Relaxed structures: Pnma TaVO5(100) on Cmc21 Si2N2O(100)

2 cells of TaVO5(100) on 3 of Si2N2O(100), with [010] along [010]; the film is strained by +4.6% and −0.9% in the plane and −1.8% along its normal. The learned potential PET-MAD placed the film on the substrate, for up to three pairs of terminations. DFT then relaxed up to 6 Å on each side of the interface, with the rest of the substrate held and the rest of the film rigid, and the same atoms of each slab alone.

The strained slab of Pnma TaVO5(100) alone (80 O, 16 Ta and 16 V atoms), relaxed in r2SCAN+rVV10:
112
Lattice="0 5.4893 0 -14.5465 0 0 0 0 38.4" pbc="T T F"
O -12.819 3.898 7.15
O -5.543 3.899 7.151
V -13.239 3.77 8.656
V -5.965 3.77 8.656
O -14.258 2.321 8.839
O -6.991 2.325 8.836
O -14.277 5.132 9.072
O -7 5.135 9.072
O -4.481 3.748 9.649
O -11.752 3.753 9.647
Ta -7.926 1.086 9.956
Ta -0.654 1.084 9.956
O -9.262 2.472 10.331
O -1.987 2.473 10.328
O -9.372 5.289 10.331
O -2.102 5.29 10.332
Ta -10.373 3.839 11.002
Ta -3.1 3.838 11.002
O -14.134 1.171 11.444
O -6.858 1.176 11.441
O -11.726 5.165 11.946
O -4.457 5.159 11.948
O -11.598 2.4 11.964
O -4.317 2.394 11.966
V -12.552 1.08 12.287
V -5.277 1.078 12.288
O -9.448 3.865 12.805
O -2.174 3.866 12.805
O -13.126 1.099 13.882
O -5.853 1.099 13.882
V -9.031 3.834 14.481
V -1.757 3.834 14.481
O -8.125 2.46 14.824
O -0.851 2.46 14.824
O -8.07 5.186 14.848
O -0.797 5.186 14.848
O -10.511 3.797 15.38
O -3.237 3.797 15.38
Ta -14.049 1.093 15.615
Ta -6.776 1.093 15.615
O -12.899 2.475 16.265
O -5.626 2.475 16.265
O -12.889 5.219 16.273
O -5.616 5.219 16.273
Ta -11.739 3.84 16.926
Ta -4.466 3.84 16.926
O -8.005 1.137 17.161
O -0.731 1.137 17.161
O -10.396 2.473 17.717
O -3.122 2.473 17.717
O -10.438 5.234 17.695
O -3.164 5.234 17.695
V -9.485 1.1 18.06
V -2.211 1.1 18.06
O -12.662 3.838 18.656
O -5.389 3.838 18.656
O -9.031 1.096 19.722
O -1.758 1.096 19.722
V -13.126 3.853 20.316
V -5.853 3.853 20.316
O -14.088 2.504 20.68
O -6.815 2.504 20.68
O -14.028 5.231 20.653
O -6.755 5.231 20.653
O -11.649 3.877 21.22
O -4.375 3.877 21.22
Ta -8.107 1.103 21.451
Ta -0.834 1.103 21.451
O -9.265 2.472 22.103
O -1.992 2.472 22.103
O -9.256 5.215 22.107
O -1.983 5.215 22.107
Ta -10.416 3.844 22.764
Ta -3.143 3.844 22.764
O -14.146 1.063 22.992
O -6.872 1.063 22.992
O -11.707 2.445 23.538
O -4.433 2.445 23.538
O -11.76 5.208 23.55
O -4.486 5.208 23.55
V -12.668 1.094 23.895
V -5.395 1.094 23.895
O -9.486 3.848 24.491
O -2.213 3.848 24.491
O -13.084 1.11 25.574
O -5.811 1.11 25.574
V -8.915 3.86 26.084
V -1.642 3.86 26.084
O -8.022 2.504 26.429
O -0.749 2.504 26.429
O -8.04 5.232 26.415
O -0.766 5.232 26.415
O -10.508 3.853 26.914
O -3.234 3.853 26.914
Ta -14.01 1.11 27.377
Ta -6.737 1.11 27.377
O -12.956 2.519 28.058
O -5.683 2.519 28.058
O -12.965 5.182 28.06
O -5.691 5.182 28.06
Ta -11.562 3.855 28.409
Ta -4.288 3.855 28.409
O -8.13 1.112 28.719
O -0.856 1.112 28.719
O -10.655 2.521 29.443
O -3.381 2.521 29.443
O -10.649 5.188 29.438
O -3.376 5.188 29.438
V -9.608 1.111 29.724
V -2.335 1.111 29.724
O -9.176 1.11 31.233
O -1.903 1.11 31.233
